Relaxed structures: P4/mmm FePt(101) on Fm-3m CaTe(100)

5 cells of FePt(101) on 3 of CaTe(100), with [10-1] along [011]; the film is strained by −1.1% and −2.3% in the plane and +1.9% along its normal. The learned potential PET-MAD placed the film on the substrate, for up to three pairs of terminations. DFT then relaxed up to 6 Å on each side of the interface, with the rest of the substrate held and the rest of the film rigid, and the same atoms of each slab alone.

The interface (18 Ca, 30 Fe, 30 Pt and 18 Te atoms), relaxed in r2SCAN+rVV10:
96
Lattice="4.497 0 0 0 13.491 0 0 0 43.2" pbc="T T F"
Te 0.003 -0.001 6.681
Te 0.003 4.496 6.681
Te 0.003 8.993 6.681
Ca 2.253 2.248 6.846
Ca 2.253 6.745 6.846
Ca 2.253 11.242 6.846
Ca 0.007 0.003 9.887
Te 2.251 2.25 9.938
Ca 0.007 4.5 9.887
Te 2.251 6.747 9.938
Ca 0.007 8.997 9.887
Te 2.251 11.244 9.938
Te 0 0 13.092
Ca 2.248 2.248 13.092
Te 0 4.497 13.092
Ca 2.248 6.745 13.092
Te 0 8.994 13.092
Ca 2.248 11.242 13.092
Ca 0 0 16.272
Te 2.248 2.248 16.272
Ca 0 4.497 16.272
Te 2.248 6.745 16.272
Ca 0 8.994 16.272
Te 2.248 11.242 16.272
Te 4.496 0.011 19.45
Ca 2.247 2.242 19.435
Ca 2.247 6.753 19.433
Te 4.496 8.984 19.449
Ca 2.247 11.242 19.38
Te 4.496 4.496 19.502
Te 2.246 11.241 22.457
Te 2.244 6.823 22.642
Te 2.244 2.174 22.652
Ca 4.493 4.5 22.735
Ca 4.493 9.066 22.697
Ca 4.493 13.417 22.695
Fe 2.233 0.583 25.193
Fe 2.234 3.126 25.214
Fe 2.234 5.909 25.211
Fe 2.232 8.452 25.198
Fe 2.233 11.264 25.165
Pt 4.485 1.825 25.615
Pt 4.486 4.518 25.601
Pt 4.485 7.21 25.613
Pt 4.483 9.897 25.555
Pt 4.483 12.63 25.555
Pt 2.276 1.821 27.513
Pt 2.273 4.518 27.487
Pt 2.276 7.215 27.514
Pt 2.273 9.917 27.459
Pt 2.273 12.61 27.458
Fe 0.008 0.459 27.794
Fe 0.005 3.168 27.82
Fe 0.005 5.867 27.821
Fe 0.008 8.577 27.792
Fe 0.007 11.263 27.79
Fe 3.037 0.465 29.795
Fe 3.034 3.169 29.807
Fe 3.034 5.867 29.807
Fe 3.037 8.57 29.795
Fe 3.036 11.263 29.786
Pt 0.813 1.815 29.891
Pt 0.814 4.518 29.89
Pt 0.813 7.22 29.891
Pt 0.814 9.916 29.877
Pt 0.814 12.611 29.877
Fe 1.47 0.47 32.077
Pt 3.719 1.819 32.077
Fe 1.47 3.169 32.077
Pt 3.719 4.518 32.077
Fe 1.47 5.867 32.077
Pt 3.719 7.216 32.077
Fe 1.47 8.565 32.077
Pt 3.719 9.914 32.077
Fe 1.47 11.263 32.077
Pt 3.719 12.612 32.077
Fe 4.389 0.47 34.316
Pt 2.141 1.819 34.316
Fe 4.389 3.169 34.316
Pt 2.141 4.518 34.316
Fe 4.389 5.867 34.316
Pt 2.141 7.216 34.316
Fe 4.389 8.565 34.316
Pt 2.141 9.914 34.316
Fe 4.389 11.263 34.316
Pt 2.141 12.612 34.316
Fe 2.811 0.47 36.553
Pt 0.563 1.819 36.553
Fe 2.811 3.169 36.553
Pt 0.563 4.518 36.553
Fe 2.811 5.867 36.553
Pt 0.563 7.216 36.553
Fe 2.811 8.565 36.553
Pt 0.563 9.914 36.553
Fe 2.811 11.263 36.553
Pt 0.563 12.612 36.553

The strained slab of P4/mmm FePt(101) alone (30 Fe and 30 Pt atoms), relaxed in r2SCAN+rVV10:
60
Lattice="4.497 0 0 0 13.491 0 0 0 25.6" pbc="T T F"
Fe 2.618 0.478 7.098
Fe 2.618 3.176 7.098
Fe 2.618 5.874 7.098
Fe 2.618 8.572 7.098
Fe 2.618 11.271 7.098
Pt 0.378 1.827 7.406
Pt 0.378 4.525 7.406
Pt 0.378 7.223 7.406
Pt 0.378 9.922 7.406
Pt 0.378 12.62 7.406
Pt 2.683 1.827 9.35
Pt 2.683 4.525 9.35
Pt 2.683 7.223 9.35
Pt 2.683 9.922 9.35
Pt 2.683 12.62 9.35
Fe 0.417 0.478 9.623
Fe 0.417 3.176 9.623
Fe 0.417 5.874 9.623
Fe 0.417 8.572 9.623
Fe 0.417 11.271 9.623
Fe 3.449 0.478 11.647
Fe 3.449 3.176 11.647
Fe 3.449 5.874 11.647
Fe 3.449 8.572 11.647
Fe 3.449 11.271 11.647
Pt 1.222 1.827 11.726
Pt 1.222 4.525 11.726
Pt 1.222 7.223 11.726
Pt 1.222 9.922 11.726
Pt 1.222 12.62 11.726
Fe 1.878 0.478 13.919
Pt 4.126 1.827 13.919
Fe 1.878 3.176 13.919
Pt 4.126 4.525 13.919
Fe 1.878 5.874 13.919
Pt 4.126 7.223 13.919
Fe 1.878 8.572 13.919
Pt 4.126 9.921 13.919
Fe 1.878 11.271 13.919
Pt 4.126 12.62 13.919
Fe 0.3 0.478 16.157
Pt 2.548 1.827 16.157
Fe 0.3 3.176 16.157
Pt 2.548 4.525 16.157
Fe 0.3 5.874 16.157
Pt 2.548 7.223 16.157
Fe 0.3 8.572 16.157
Pt 2.548 9.921 16.157
Fe 0.3 11.271 16.157
Pt 2.548 12.62 16.157
Fe 3.219 0.478 18.395
Pt 0.97 1.827 18.395
Fe 3.219 3.176 18.395
Pt 0.97 4.525 18.395
Fe 3.219 5.874 18.395
Pt 0.97 7.223 18.395
Fe 3.219 8.572 18.395
Pt 0.97 9.921 18.395
Fe 3.219 11.271 18.395
Pt 0.97 12.62 18.395
